Relaxed point defects in SbAsP2In4 (I-42m)

Each is one defect in a periodic cell, named by the atoms that it adds and removes. Nearby atoms may have rearranged, and its site needn't be the most stable one. Unless it was free, the lattice is the bulk crystal's, which may come from another functional.

In in place of one Sb atom (As6In25P12Sb5, charge -1, atomic moments summing to 0.6 μB), relaxed in r2SCAN+rVV10:
48
Lattice="3.0447 -9.1341 -6.0929 3.0447 9.1341 -6.0929 9.1341 -3.0447 6.0929" pbc="T T T"
In 6.078 -0.015 -12.129
P 6.053 -3.087 -9.124
P 9.149 -0.002 -9.119
In 4.619 1.449 -7.753
In 4.634 -4.681 -7.702
In 7.538 -1.483 -7.746
As 6.1 -6.102 -6.067
Sb 9.129 -3.047 -6.095
As 6.081 -0.012 -6.129
Sb 9.106 3.022 -6.139
As 5.991 6.139 -6.125
In 4.599 -7.601 -4.491
In 7.546 -4.64 -4.468
In 13.653 -4.63 -4.508
In 4.633 -1.471 -4.504
In 10.735 -1.477 -4.47
In 7.527 1.442 -4.49
In 4.594 4.63 -4.478
P 6.078 -3.046 -3.052
P 3.053 0.004 -3.098
P 9.123 -0.014 -3.071
P 6.069 3.035 -3.074
P 12.142 3.006 -3.107
P 9.078 6.053 -3.096
P 3.059 -6.08 -3.034
P 9.128 -6.109 -3.042
P 12.151 -3.08 -3.037
In 10.655 -10.708 -1.712
In 1.481 -1.519 -1.725
In 7.712 -7.73 -1.614
In 4.451 -4.46 -1.62
In 10.571 -4.514 -1.614
In 7.667 -1.59 -1.63
In 4.48 1.59 -1.631
In 10.554 1.592 -1.635
In 7.655 4.477 -1.628
As 9.195 -9.214 -0.023
Sb 12.166 -6.114 -0.009
As 9.103 -3.061 0
Sb 6.051 -0.029 -0.013
Sb 12.165 -0.003 -0.038
As 9.094 3.019 -0.005
In 10.596 -7.723 1.618
In 7.626 -4.536 1.596
In 4.442 -1.603 1.614
In 10.583 -1.585 1.591
In 7.644 1.566 1.599
P 9.129 0.003 3.007

In in place of one As atom (As5In25P12Sb6, charge +2), relaxed in r2SCAN+rVV10:
48
Lattice="3.0447 -9.1341 -6.0929 3.0447 9.1341 -6.0929 9.1341 -3.0447 6.0929" pbc="T T T"
P 6.027 -3.14 -9.37
In 7.514 -1.476 -8.18
In 4.572 1.456 -8.231
In 4.672 -4.588 -7.736
Sb 8.963 -2.879 -6.193
In 5.831 -0.174 -6.184
Sb 3.136 2.769 -6.162
As 6.116 -5.969 -6.063
Sb 15.172 -3.023 -6.088
Sb 3.33 -2.729 -6.131
As 6.053 6.042 -6.104
Sb 8.943 2.784 -6.015
In 10.706 -1.34 -4.663
In 4.663 -7.509 -4.577
In 13.539 -4.687 -4.615
In 4.626 4.496 -4.578
In 7.594 -4.565 -4.428
In 7.422 1.293 -4.155
In 4.68 -1.459 -3.913
P 12.026 -3.076 -3.29
P 6.144 -9.076 -3.184
P 3.084 -6.006 -3.207
P 12.168 2.997 -3.073
P 9.166 -6.043 -3.021
P 9.169 -0.132 -2.991
P 6.002 3.041 -2.977
P 9.087 6.072 -3.043
P 6.154 -3.168 -2.819
P 2.957 0.017 -2.844
In 10.603 -10.588 -1.683
In 7.665 -7.642 -1.651
In 10.588 -4.412 -1.616
In 1.473 -1.649 -1.551
In 10.654 1.478 -1.643
In 7.603 4.532 -1.623
In 4.458 -4.628 -1.525
In 7.75 -1.649 -1.473
In 4.464 1.618 -1.496
As 9.239 -9.018 -0.085
As 9.08 2.956 -0.103
Sb 6.107 -0.001 0.019
As 9.09 -3.174 0.137
In 10.706 -7.482 1.499
In 4.509 -1.638 1.56
In 7.519 -4.643 1.657
In 10.576 -1.661 1.679
In 7.675 1.585 1.657
P 9.177 0.026 3.051

In in place of one As atom (As5In25P12Sb6, charge +4), relaxed in r2SCAN+rVV10:
48
Lattice="3.0447 -9.1341 -6.0929 3.0447 9.1341 -6.0929 9.1341 -3.0447 6.0929" pbc="T T T"
P 6.058 -3.038 -9.197
In 7.829 -1.57 -8.007
In 4.484 1.792 -8.032
In 4.69 -4.719 -7.766
In 5.062 -0.966 -7.095
Sb 3.097 -3.002 -6.196
As 6.121 -6.072 -6.095
Sb 9.063 2.915 -6.116
Sb 9.082 -2.979 -6.025
Sb 3.063 2.957 -6.008
In 13.622 -4.633 -4.59
In 10.743 -1.333 -4.56
In 4.643 -7.533 -4.542
In 4.688 4.606 -4.506
In 7.541 -4.668 -4.443
In 7.745 1.641 -4.096
In 4.382 -1.754 -4.01
P 3.129 -5.971 -3.161
P 6.168 -9.046 -3.143
P 9.169 -6.073 -3.061
P 12.164 -3.045 -3.115
P 3.002 0.035 -2.974
P 12.163 3.051 -3.037
P 9.113 6.082 -3.04
P 6.159 -3.12 -2.929
P 9.2 -0.059 -2.949
P 6.046 3.088 -2.947
In 10.622 -10.606 -1.69
In 10.512 -4.422 -1.65
In 7.736 -7.657 -1.647
In 1.535 -1.595 -1.584
In 4.516 1.565 -1.554
In 10.656 1.577 -1.564
In 7.672 4.566 -1.568
In 4.478 -4.513 -1.521
In 7.69 -1.586 -1.534
As 9.218 -9.096 -0.071
Sb 12.17 -12.143 -0.016
As 9.06 -3.124 0.047
As 3.028 -3.017 0.009
Sb 6.114 0.011 0.026
As 9.109 3.02 -0.027
In 10.536 -7.622 1.625
In 7.571 -4.582 1.648
In 10.514 -1.673 1.627
In 4.547 -1.607 1.595
In 7.697 1.59 1.635
P 9.155 -0.002 3.013

In in place of one As atom (As5In25P12Sb6, charge -2), loosely relaxed in r2SCAN+rVV10:
48
Lattice="3.0447 -9.1341 -6.0929 3.0447 9.1341 -6.0929 9.1341 -3.0447 6.0929" pbc="T T T"
P 6.086 -3.112 -9.211
In 7.52 -1.45 -7.817
In 4.592 1.443 -7.808
In 4.615 -4.61 -7.723
Sb 9.078 -3.062 -6.158
As 6.064 -6.103 -6.113
Sb 15.179 -3.073 -6.083
In 6.054 -0.004 -6.13
As 12.117 -0.044 -6.133
As 6.081 6.044 -6.109
Sb 9.13 3.004 -6.042
In 4.607 -7.557 -4.484
In 7.529 -4.643 -4.487
In 10.621 -1.48 -4.519
In 4.63 4.556 -4.49
In 13.596 -4.656 -4.438
In 4.632 -1.491 -4.422
In 7.512 1.408 -4.399
P 6.129 -9.159 -3.144
P 3.001 -6.062 -3.123
P 9.117 -6.104 -3.055
P 12.094 -3.036 -3.126
P 12.163 3.035 -3.062
P 6.072 -3.126 -2.999
P 2.993 -0.032 -3.003
P 9.177 0.009 -3.005
P 6.11 3.078 -2.998
In 7.63 -7.686 -1.65
In 7.698 -1.618 -1.668
In 10.579 -10.603 -1.637
In 4.491 -4.593 -1.61
In 10.597 -4.504 -1.644
In 1.553 -1.614 -1.604
In 4.485 1.589 -1.647
In 10.587 1.609 -1.59
In 7.684 4.524 -1.595
Sb 6.104 -0.017 -0.059
Sb 12.163 -0.004 -0.051
Sb 12.138 -6.104 0.003
As 9.157 -3.034 -0.008
As 9.11 3.041 0.011
In 10.531 -7.697 1.554
In 7.692 -4.503 1.58
In 4.527 -1.613 1.558
In 10.621 -1.586 1.621
In 7.652 1.562 1.619
P 6.097 -3.061 3.02
P 9.128 -0.014 3.038

In in place of one As atom (As5In25P12Sb6, charge +1, atomic moments summing to 0.5 μB), relaxed in r2SCAN+rVV10:
48
Lattice="3.0447 -9.1341 -6.0929 3.0447 9.1341 -6.0929 9.1341 -3.0447 6.0929" pbc="T T T"
P 6.011 -3.129 -9.323
In 7.436 -1.404 -8.136
In 4.673 1.337 -8.126
In 4.618 -4.611 -7.738
Sb 8.909 -2.854 -6.16
As 6.108 -6.017 -6.127
Sb 3.107 -2.959 -6.11
Sb 15.183 -3.046 -6.101
Sb 3.204 2.794 -6.14
As 6.064 6.047 -6.098
In 6.076 -0.006 -5.995
Sb 9.073 2.927 -6.036
In 4.649 -7.501 -4.587
In 13.541 -4.682 -4.589
In 10.666 -1.391 -4.573
In 7.535 -4.598 -4.453
In 4.648 4.53 -4.527
In 4.599 -1.538 -4.198
In 7.59 1.467 -4.174
P 6.123 -9.082 -3.188
P 3.063 -6.048 -3.178
P 12.049 -3.099 -3.22
P 9.131 -6.065 -3.058
P 12.17 2.999 -3.045
P 9.1 6.084 -3.04
P 6.09 -3.145 -2.907
P 9.195 -0.07 -2.939
P 2.984 -0.023 -2.937
P 6.052 3.086 -2.945
In 10.601 -10.591 -1.671
In 7.656 -7.666 -1.656
In 4.459 -4.606 -1.558
In 10.566 -4.478 -1.614
In 1.524 -1.636 -1.58
In 7.691 -1.641 -1.55
In 10.688 1.501 -1.574
In 4.471 1.578 -1.578
In 7.6 4.596 -1.579
As 9.149 -9.112 -0.068
As 9.072 2.982 -0.08
Sb 6.092 -0.004 -0.004
As 9.107 -3.108 0.071
In 10.588 -7.618 1.536
In 4.513 -1.628 1.566
In 10.601 -1.643 1.644
In 7.66 1.578 1.636
In 7.612 -4.567 1.66
P 9.156 0.001 3.018

In in place of one As atom (As5In25P12Sb6, charge -1, atomic moments summing to 0.6 μB), loosely relaxed in r2SCAN+rVV10:
48
Lattice="3.0447 -9.1341 -6.0929 3.0447 9.1341 -6.0929 9.1341 -3.0447 6.0929" pbc="T T T"
P 6.047 -3.118 -9.252
In 7.46 -1.408 -7.951
In 4.647 1.355 -7.938
In 4.603 -4.614 -7.725
Sb 8.994 -2.976 -6.157
As 6.082 -6.08 -6.136
Sb 15.176 -3.061 -6.081
As 12.129 -0.034 -6.135
Sb 3.13 2.94 -6.136
As 6.081 6.054 -6.096
In 6.074 -0.011 -6.026
Sb 9.157 3.031 -6.034
In 4.626 -7.531 -4.529
In 13.569 -4.677 -4.504
In 7.511 -4.63 -4.477
In 10.628 -1.458 -4.524
In 4.653 4.557 -4.489
In 4.579 -1.523 -4.385
In 7.582 1.46 -4.365
P 6.124 -9.121 -3.156
P 12.073 -3.082 -3.158
P 3.032 -6.069 -3.129
P 9.111 -6.091 -3.065
P 9.131 6.085 -3.051
P 6.056 -3.124 -2.985
P 2.985 -0.033 -2.986
P 9.185 -0.01 -2.982
P 12.172 3.025 -3.038
P 6.111 3.081 -2.985
In 10.589 -10.592 -1.641
In 7.637 -7.672 -1.641
In 4.488 -4.59 -1.583
In 10.576 -4.516 -1.625
In 1.548 -1.614 -1.586
In 7.684 -1.623 -1.646
In 4.49 1.581 -1.644
In 10.639 1.551 -1.576
In 7.646 4.562 -1.583
Sb 12.13 -6.117 0.004
As 9.15 -3.037 0.007
Sb 6.096 -0.013 -0.044
As 9.095 3.011 -0.032
In 10.527 -7.698 1.573
In 7.697 -4.495 1.623
In 4.528 -1.613 1.57
In 10.62 -1.597 1.628
In 7.648 1.569 1.619
P 9.134 -0.004 3.025

In in place of one P atom (As6In25P11Sb6, charge +2), relaxed in r2SCAN+rVV10:
48
Lattice="3.0447 -9.1341 -6.0929 3.0447 9.1341 -6.0929 9.1341 -3.0447 6.0929" pbc="T T T"
P 6.06 -3.112 -9.163
P 9.139 -0.098 -9.037
In 6.1 3.075 -9.011
In 4.4 1.196 -7.829
In 4.634 -4.696 -7.719
In 7.455 -1.539 -7.699
Sb 3.086 3.041 -6.172
As 6.151 -6.064 -6.062
Sb 9.108 -3.082 -6.128
Sb 15.144 -3.079 -6.054
As 12.115 -0.054 -6.084
As 6.046 0.014 -6.149
Sb 3.126 -3.073 -6.024
In 4.944 -7.873 -4.698
In 13.578 -4.732 -4.456
In 10.639 -1.508 -4.462
In 7.524 1.485 -4.528
In 4.648 4.624 -4.505
In 7.609 -4.63 -4.405
In 4.681 -1.397 -4.421
P 11.984 -3.242 -3.104
P 6.271 -2.886 -3.069
P 9.146 0.065 -3.105
P 6.099 3.06 -3.082
P 9.109 -6.174 -3.004
P 3.083 0.046 -3.021
P 9.145 6.108 -2.971
P 12.126 3.162 -2.944
In 4.694 -4.211 -1.654
In 10.628 -10.548 -1.626
In 7.613 -7.674 -1.591
In 1.65 -1.523 -1.6
In 7.793 -1.488 -1.584
In 4.573 1.603 -1.621
In 10.566 1.582 -1.624
In 7.67 4.482 -1.63
In 10.502 -4.619 -1.542
Sb 6.074 -6.01 -0.007
As 3.074 -2.989 0.029
As 9.164 -3.029 0.03
Sb 6.106 -0.004 0.026
As 9.101 3.007 -0.019
In 10.214 -7.352 1.394
In 7.643 -4.415 1.638
In 10.654 -1.577 1.611
In 7.678 1.575 1.647
In 4.555 -1.602 1.666
P 9.161 -0.014 3.03

In in place of one P atom (As6In25P11Sb6, charge +4), relaxed in r2SCAN+rVV10:
48
Lattice="3.0447 -9.1341 -6.0929 3.0447 9.1341 -6.0929 9.1341 -3.0447 6.0929" pbc="T T T"
P 6.054 -3.093 -9.132
P 9.125 -0.105 -9.092
In 5.173 4.005 -8.07
In 4.605 -4.704 -7.742
In 7.484 -1.539 -7.709
In 4.187 0.974 -7.391
As 12.099 -0.046 -6.159
As 6.113 -6.035 -6.074
Sb 15.111 -3.071 -6.082
Sb 3.158 -2.988 -6.118
Sb 9.123 -3.044 -6.099
As 6.133 -0.011 -6.074
Sb 9.145 2.979 -6.099
As 6.022 6.132 -6.092
In 4.971 -7.922 -4.801
In 13.611 -4.733 -4.452
In 10.648 -1.426 -4.482
In 7.619 -4.653 -4.442
In 4.669 -1.42 -4.399
In 7.491 1.513 -4.426
In 4.639 4.608 -4.384
P 12.064 -3.128 -3.157
P 9.145 -6.157 -3.069
P 6.252 -2.937 -3.093
P 9.131 0.064 -3.088
P 3.097 0.058 -3.036
P 6.102 3.075 -3.003
P 12.192 3.074 -3.001
P 9.171 6.039 -3.018
In 10.598 -10.565 -1.669
In 7.654 -7.692 -1.714
In 10.544 -4.571 -1.65
In 1.594 -1.453 -1.652
In 10.51 1.633 -1.656
In 7.777 -1.487 -1.595
In 4.533 1.632 -1.587
In 7.687 4.519 -1.584
In 4.988 -4.048 -1.289
As 9.166 -3.056 -0.03
Sb 6.057 -0.038 -0.002
Sb 12.111 0.05 0.011
As 9.1 3.024 0.001
In 10.282 -7.356 1.217
In 7.679 -4.476 1.588
In 7.664 1.536 1.589
In 10.546 -1.665 1.678
In 4.574 -1.624 1.705
P 9.133 -0.017 3.015

In in place of one P atom (As6In25P11Sb6, charge -2), loosely relaxed in r2SCAN+rVV10:
48
Lattice="3.0447 -9.1341 -6.0929 3.0447 9.1341 -6.0929 9.1341 -3.0447 6.0929" pbc="T T T"
P 9.131 -0.057 -9.17
P 6.068 -3.047 -9.15
In 6.084 3.046 -9.14
In 4.607 -4.62 -7.703
In 7.521 -1.456 -7.721
In 4.586 1.334 -7.694
As 6.141 -6.105 -6.187
Sb 9.125 -3.048 -6.097
Sb 3.036 3.002 -6.061
As 6.068 -0.071 -6.028
In 4.717 -7.576 -4.524
In 7.516 -4.639 -4.486
In 13.627 -4.603 -4.477
In 10.742 -1.445 -4.495
In 7.583 1.454 -4.524
In 4.632 4.635 -4.484
In 4.645 -1.537 -4.427
P 9.083 -6.122 -3.066
P 12.095 -3.096 -3.055
P 9.189 0.044 -3.06
P 6.136 3.048 -3.092
P 6.184 -3.01 -2.99
P 3.062 -0.025 -3.037
P 9.144 6.097 -3.002
In 7.575 -7.684 -1.664
In 4.554 1.594 -1.683
In 10.576 -10.582 -1.566
In 10.535 -4.534 -1.647
In 4.54 -4.406 -1.58
In 1.597 -1.628 -1.616
In 7.756 -1.529 -1.626
In 10.647 1.606 -1.61
In 7.679 4.492 -1.612
As 9.054 -9.094 -0.075
Sb 12.131 -6.072 -0.016
Sb 6.124 -6.033 0.019
As 9.144 -3.035 0.013
Sb 0.026 -0.02 -0.031
Sb 6.091 -0.009 -0.006
As 9.137 3.031 0.006
As 3.073 -2.991 0.071
In 10.471 -7.65 1.593
In 7.664 1.579 1.628
In 7.667 -4.461 1.658
In 4.534 -1.593 1.68
In 10.585 -1.588 1.673
P 9.104 -6.028 3.032
P 9.103 -0.005 3.073

In in place of one P atom (As6In25P11Sb6, charge +3, atomic moments summing to 0.5 μB), relaxed in r2SCAN+rVV10:
48
Lattice="3.0447 -9.1341 -6.0929 3.0447 9.1341 -6.0929 9.1341 -3.0447 6.0929" pbc="T T T"
P 6.063 -3.115 -9.157
P 9.143 -0.1 -9.046
In 6.103 3.093 -8.953
In 4.632 -4.701 -7.726
In 7.479 -1.558 -7.709
In 4.349 1.119 -7.671
As 6.139 -6.058 -6.057
Sb 9.115 -3.088 -6.117
Sb 15.129 -3.068 -6.059
As 6.09 -0.018 -6.127
As 12.124 -0.05 -6.089
Sb 3.131 -3.061 -6.042
In 4.954 -7.895 -4.721
In 13.595 -4.747 -4.466
In 10.644 -1.496 -4.47
In 7.511 1.484 -4.493
In 4.642 4.614 -4.48
In 7.612 -4.643 -4.407
In 4.656 -1.401 -4.412
P 12.024 -3.216 -3.128
P 6.246 -2.907 -3.079
P 9.139 0.053 -3.108
P 6.097 3.064 -3.068
P 9.133 -6.17 -3.023
P 3.078 0.059 -3.03
P 12.116 3.161 -2.967
P 9.138 6.103 -2.988
In 10.622 -10.546 -1.649
In 7.644 -7.683 -1.625
In 10.519 -4.601 -1.569
In 1.621 -1.501 -1.631
In 7.777 -1.483 -1.59
In 4.563 1.612 -1.614
In 10.552 1.59 -1.648
In 7.678 4.486 -1.627
In 4.769 -4.133 -1.497
Sb 12.212 0.024 -0.088
Sb 6.078 -6.066 -0.012
As 3.015 -2.972 0.025
As 9.162 -3.028 0.001
Sb 6.094 -0.005 0.018
As 9.106 3.003 -0.027
In 10.212 -7.331 1.364
In 7.644 -4.401 1.619
In 10.642 -1.588 1.602
In 7.685 1.565 1.629
In 4.553 -1.602 1.659
P 9.166 -0.015 3.016

In in place of one P atom (As6In25P11Sb6, charge +1, atomic moments summing to 0.5 μB), relaxed in r2SCAN+rVV10:
48
Lattice="3.0447 -9.1341 -6.0929 3.0447 9.1341 -6.0929 9.1341 -3.0447 6.0929" pbc="T T T"
P 6.067 -3.096 -9.159
P 9.131 -0.085 -9.051
In 6.007 3.125 -9.052
In 4.511 1.158 -7.799
In 4.611 -4.653 -7.71
In 7.481 -1.534 -7.685
Sb 3.126 3.024 -6.188
As 6.105 -6.065 -6.06
Sb 9.124 -3.084 -6.108
Sb 15.124 -3.074 -6.082
Sb 3.069 -3.027 -6.073
As 6.066 -0.047 -6.076
As 12.098 -0.007 -6.131
In 4.87 -7.853 -4.662
In 10.681 -1.477 -4.485
In 7.532 1.474 -4.504
In 4.646 4.629 -4.503
In 13.574 -4.711 -4.449
In 7.578 -4.626 -4.419
In 4.658 -1.462 -4.404
P 12.011 -3.195 -3.096
P 9.171 0.065 -3.091
P 6.096 3.062 -3.067
P 9.103 -6.153 -3.029
P 6.25 -2.92 -3.031
P 3.077 0.035 -3.02
P 9.137 6.112 -2.992
In 10.593 -10.53 -1.638
In 7.599 -7.649 -1.606
In 10.495 -4.578 -1.578
In 4.678 -4.3 -1.633
In 1.629 -1.543 -1.609
In 7.786 -1.48 -1.596
In 4.548 1.61 -1.614
In 10.621 1.6 -1.636
In 7.683 4.486 -1.624
Sb 6.092 -6.02 0.034
As 3.072 -2.997 0.019
As 9.153 -3.015 0.023
Sb 6.093 -0.001 0.021
As 9.124 3 -0.022
In 10.355 -7.498 1.486
In 7.659 -4.418 1.645
In 10.663 -1.575 1.599
In 7.675 1.575 1.639
In 4.529 -1.598 1.66
P 9.165 -0.011 3.025
P 9.103 -5.975 3.094

In in place of one P atom (As6In25P11Sb6, charge -1, atomic moments summing to 0.5 μB), loosely relaxed in r2SCAN+rVV10:
48
Lattice="3.0447 -9.1341 -6.0929 3.0447 9.1341 -6.0929 9.1341 -3.0447 6.0929" pbc="T T T"
P 6.066 -3.06 -9.158
P 9.125 -0.07 -9.128
In 6.037 3.059 -9.127
In 4.601 -4.622 -7.708
In 7.504 -1.484 -7.703
In 4.588 1.24 -7.725
As 6.122 -6.08 -6.137
Sb 9.134 -3.051 -6.099
Sb 3.079 3.002 -6.119
As 6.071 -0.084 -6.017
In 4.762 -7.658 -4.553
In 7.542 -4.624 -4.467
In 13.599 -4.634 -4.463
In 10.729 -1.44 -4.494
In 7.557 1.46 -4.504
In 4.631 4.633 -4.495
In 4.638 -1.532 -4.412
P 9.084 -6.129 -3.059
P 12.062 -3.12 -3.067
P 9.185 0.055 -3.065
P 6.112 3.058 -3.074
P 6.207 -2.983 -2.999
P 3.066 -0.001 -3.031
P 9.129 6.111 -3.002
In 4.546 1.598 -1.651
In 10.568 -10.552 -1.6
In 7.578 -7.669 -1.646
In 10.516 -4.544 -1.631
In 4.621 -4.418 -1.609
In 1.611 -1.587 -1.609
In 7.771 -1.514 -1.612
In 10.653 1.611 -1.627
In 7.682 4.492 -1.612
As 9.048 -9.095 -0.074
Sb 12.142 -6.065 -0.017
As 3.077 -3.019 0.025
As 9.146 -3.031 0.019
Sb 6.091 -0.005 0.002
As 9.14 3.018 -0.006
Sb 12.149 6.084 -0.01
Sb 6.13 -6.039 0.053
In 10.456 -7.621 1.562
In 10.617 -1.58 1.637
In 7.666 1.581 1.632
In 7.668 -4.436 1.671
In 4.516 -1.598 1.654
P 9.119 -6 3.049
P 9.128 -0.005 3.051

Sb in place of one In atom (As6In23P12Sb7, charge -2), loosely relaxed in r2SCAN+rVV10:
48
Lattice="3.0447 -9.1341 -6.0929 3.0447 9.1341 -6.0929 9.1341 -3.0447 6.0929" pbc="T T T"
P 6.073 -3.037 -9.207
P 9.268 -0.205 -9.009
In 4.542 -4.6 -7.863
In 4.631 1.466 -7.781
In 7.575 -1.582 -7.668
As 6.071 -6.019 -6.343
As 6.122 0.021 -6.152
Sb 3.075 -3.033 -6.093
As 12.223 -0.023 -6.027
Sb 3.304 -8.87 -5.863
Sb 9.02 -3.201 -5.936
In 13.735 -4.529 -4.596
In 10.693 -1.501 -4.501
In 4.656 -1.402 -4.497
In 7.586 1.482 -4.504
In 4.654 4.636 -4.483
In 7.319 -4.847 -4.273
Sb 5.124 -7.043 -3.983
P 12.19 -3.062 -3.083
P 3.01 -0.023 -3.092
P 9.155 0.015 -3.061
P 6.102 3.033 -3.067
P 9.188 -6.121 -2.994
P 2.932 -5.89 -2.963
P 6.071 -2.935 -3.014
P 9.184 6.03 -2.96
In 4.476 1.548 -1.695
In 7.733 -7.746 -1.592
In 10.629 -4.489 -1.621
In 4.496 -4.402 -1.579
In 7.676 -1.51 -1.6
In 10.612 1.608 -1.642
In 7.625 4.509 -1.574
In 10.673 -10.671 -1.501
In 1.525 -1.481 -1.512
Sb 6.129 -6.062 -0.036
As 9.127 -3.031 -0.014
Sb 12.187 -0.004 -0.021
Sb 6.062 0.051 0.031
As 9.166 3.065 -0.02
As 3.057 -2.966 0.052
In 10.544 -7.58 1.638
In 7.68 -4.492 1.649
In 10.577 -1.565 1.617
In 7.697 1.643 1.609
In 4.605 -1.647 1.696
P 9.056 -0.025 3.003
P 9.13 -6.012 3.09

Sb in place of one In atom (As6In23P12Sb7, charge -4), loosely relaxed in r2SCAN+rVV10:
48
Lattice="3.0447 -9.1341 -6.0929 3.0447 9.1341 -6.0929 9.1341 -3.0447 6.0929" pbc="T T T"
P 6.073 -2.918 -9.202
P 9.638 -0.503 -8.756
In 4.956 -4.958 -7.921
In 4.671 1.585 -7.774
In 7.617 -1.584 -7.631
Sb 3.219 -3.193 -6.25
As 6.125 0.053 -6.148
Sb 3.342 -8.725 -5.886
Sb 8.953 -3.298 -5.876
As 12.263 -0.002 -5.949
As 5.629 -6.625 -5.789
In 13.761 -4.415 -4.628
In 4.622 -1.474 -4.57
In 10.655 -1.511 -4.514
In 7.542 1.519 -4.458
In 4.644 4.77 -4.486
In 7.198 -5.083 -4.29
Sb 5.227 -7.443 -3.221
P 3.003 0.012 -3.166
P 2.958 -5.908 -3.08
P 6.066 -3.023 -3.067
P 12.224 -2.98 -3.07
P 9.136 0.032 -3.069
P 6.082 3.144 -3.07
P 9.229 -6.105 -3.002
In 4.117 1.936 -1.79
In 10.666 -10.611 -1.56
In 10.739 -4.524 -1.638
In 4.43 -4.42 -1.621
In 7.63 -1.533 -1.645
In 1.489 -1.37 -1.563
In 10.597 1.651 -1.648
In 7.635 4.615 -1.617
In 7.847 -7.676 -1.502
Sb 5.978 0.22 -0.227
As 9.11 -3.085 -0.094
Sb 6.083 -6.053 -0.003
As 3.031 -2.91 -0.033
Sb 12.175 0.056 0.003
As 9.164 3.148 -0.032
In 4.68 -1.559 1.478
In 10.508 -1.586 1.54
In 7.66 1.617 1.526
In 7.639 -4.477 1.645
In 10.598 -7.48 1.652
P 9.066 0.008 2.95
P 6.128 -3.007 3.044
P 9.114 -5.956 3.067

Sb in place of one In atom (As6In23P12Sb7, charge -1, atomic moments summing to 0.5 μB), relaxed in r2SCAN+rVV10:
48
Lattice="3.0447 -9.1341 -6.0929 3.0447 9.1341 -6.0929 9.1341 -3.0447 6.0929" pbc="T T T"
P 6.078 -3.031 -9.185
P 5.941 3.178 -9.068
P 9.253 -0.204 -9.045
In 4.563 -4.601 -7.832
In 7.552 -1.546 -7.679
In 4.596 1.452 -7.718
As 6.108 -6.008 -6.281
As 6.105 0.007 -6.119
Sb 9.119 -3.099 -6.013
As 12.21 0 -6.037
Sb 3.293 -8.873 -5.857
In 13.73 -4.514 -4.541
In 10.723 -1.455 -4.456
In 4.636 -1.448 -4.497
In 7.574 1.476 -4.498
In 4.647 4.643 -4.471
In 7.472 -4.707 -4.417
Sb 5.082 -7.108 -4.011
P 12.174 -3.057 -3.053
P 3.026 -0.015 -3.079
P 6.116 3.052 -3.065
P 9.13 -6.123 -3.029
P 6.07 -3.017 -3.041
P 9.141 0.021 -3.044
P 9.214 6.059 -2.963
In 4.501 1.57 -1.697
In 7.702 -7.747 -1.598
In 4.471 -4.46 -1.594
In 10.583 -4.509 -1.634
In 7.665 -1.556 -1.625
In 10.596 1.612 -1.617
In 7.675 4.506 -1.597
In 10.682 -10.622 -1.501
In 1.558 -1.474 -1.505
Sb 6.119 -6.074 -0.027
Sb 12.171 -6.093 -0.009
As 3.061 -2.997 0.038
As 9.118 -3.043 -0.018
Sb 6.07 0.025 0
Sb 12.171 0.006 0.01
As 9.176 3.087 0.014
In 7.682 -4.5 1.645
In 10.569 -1.586 1.614
In 7.681 1.626 1.599
In 10.519 -7.58 1.664
In 4.611 -1.668 1.672
P 9.078 -0.013 3.01
P 9.127 -6.003 3.12

Sb in place of one In atom (As6In23P12Sb7, charge -3, atomic moments summing to 0.5 μB), loosely relaxed in r2SCAN+rVV10:
48
Lattice="3.0447 -9.1341 -6.0929 3.0447 9.1341 -6.0929 9.1341 -3.0447 6.0929" pbc="T T T"
P 6.086 -2.945 -9.205
P 5.888 3.244 -9.089
P 9.497 -0.405 -8.923
In 4.963 -4.948 -7.907
In 7.585 -1.547 -7.663
In 4.578 1.548 -7.715
Sb 3.2 -3.184 -6.273
As 6.097 0.038 -6.142
Sb 9.052 -3.201 -5.982
As 12.239 -0.013 -5.979
Sb 3.373 -8.759 -5.833
As 5.729 -6.461 -5.722
In 13.759 -4.437 -4.612
In 4.599 -1.485 -4.561
In 10.676 -1.486 -4.474
In 7.549 1.501 -4.489
In 4.67 4.74 -4.48
In 7.376 -4.873 -4.431
Sb 5.048 -7.375 -3.256
P 6.081 -3.03 -3.083
P 12.191 -3.017 -3.065
P 3.008 0.001 -3.13
P 9.133 0.034 -3.066
P 6.114 3.117 -3.075
P 9.161 -6.132 -3.024
In 4.133 1.941 -1.781
In 10.672 -4.551 -1.642
In 4.452 -4.426 -1.627
In 7.625 -1.532 -1.643
In 10.599 1.636 -1.638
In 7.691 4.565 -1.649
In 10.71 -10.605 -1.513
In 7.787 -7.738 -1.54
In 1.527 -1.405 -1.523
Sb 5.976 0.206 -0.218
As 9.102 -3.08 -0.09
Sb 6.105 -6.062 -0.025
As 3.073 -2.943 -0.008
As 9.171 3.128 -0.01
Sb 12.139 0.052 0.051
In 4.735 -1.6 1.505
In 7.653 1.591 1.538
In 10.579 -7.482 1.601
In 7.673 -4.499 1.644
In 10.502 -1.617 1.572
P 9.078 -0.003 2.978
P 9.137 -5.981 3.089
P 6.19 -3.018 3.075
